Relaxed crystal structures

Ta3Pd7Au2 (I4/mmm), relaxed in r2SCAN:
{"group": "I4/mmm", "cell": {"a": 3.938, "c": 24.121}, "sites": [["Ta", "2a", 0, 0, 0], ["Ta", "4e", 0, 0, 0.3344], ["Pd", "2b", 0, 0, 0.5], ["Pd", "4d", 0, 0.5, 0.25], ["Pd", "8g", 0, 0.5, 0.082], ["Au", "4e", 0, 0, 0.1662]]}

ZrTa2Pd9 (I4/mmm), relaxed in r2SCAN:
{"group": "I4/mmm", "cell": {"a": 3.923, "c": 24.155}, "sites": [["Zr", "2a", 0, 0, 0], ["Ta", "4e", 0, 0, 0.333], ["Pd", "2b", 0, 0, 0.5], ["Pd", "4d", 0, 0.5, 0.25], ["Pd", "4e", 0, 0, 0.1685], ["Pd", "8g", 0, 0.5, 0.0869]]}

Ta2Pd9Ag (P4/mmm), relaxed in r2SCAN:
{"group": "P4/mmm", "cell": {"a": 3.94, "c": 11.838}, "sites": [["Ta", "2g", 0, 0, 0.3255], ["Pd", "1c", 0.5, 0.5, 0], ["Pd", "2e", 0, 0.5, 0.5], ["Pd", "2h", 0.5, 0.5, 0.3386], ["Pd", "4i", 0, 0.5, 0.1754], ["Ag", "1a", 0, 0, 0]]}

Ta2Pd9Ag (I4/mmm), relaxed in r2SCAN:
{"group": "I4/mmm", "cell": {"a": 3.943, "c": 23.637}, "sites": [["Ag", "2a", 0, 0, 0], ["Ta", "4e", 0, 0, 0.3341], ["Pd", "2b", 0, 0, 0.5], ["Pd", "4d", 0, 0.5, 0.25], ["Pd", "4e", 0, 0, 0.1662], ["Pd", "8g", 0, 0.5, 0.0872]]}

TaPd8 (I4/mmm), relaxed in OFR2:
{"group": "I4/mmm", "cell": {"a": 8.255, "c": 3.905}, "sites": [["Ta", "2a", 0, 0, 0], ["Pd", "8h", 0.3365, 0.3365, 0], ["Pd", "8i", 0.3296, 0, 0]]}

Ta8Pd36Ag4C (P4mm), no spin, relaxed in r2SCAN:
{"group": "P4mm", "cell": {"a": 7.909, "c": 11.888}, "sites": [["C", "1a", 0, 0, 0.1486], ["Ag", "4d", 0.2526, 0.2526, -0.0002], ["Pd", "1a", 0, 0, 0.9877], ["Pd", "1b", 0.5, 0.5, 0.0007], ["Pd", "2c", 0.5, 0, -0.0007], ["Pd", "4e", 0.2551, 0, 0.1759], ["Pd", "4f", 0.2512, 0.5, 0.1777], ["Ta", "4d", 0.2561, 0.2561, 0.3328], ["Pd", "1a", 0, 0, 0.3376], ["Pd", "1b", 0.5, 0.5, 0.3412], ["Pd", "2c", 0.5, 0, 0.34], ["Pd", "4e", 0.2489, 0, 0.4999], ["Pd", "4f", 0.2494, 0.5, 0.5009], ["Ta", "4d", 0.25, 0.25, 0.6768], ["Pd", "1a", 0, 0, 0.6615], ["Pd", "1b", 0.5, 0.5, 0.6609], ["Pd", "2c", 0.5, 0, 0.6601], ["Pd", "4e", 0.252, 0, 0.8235], ["Pd", "4f", 0.2502, 0.5, 0.8244]]}
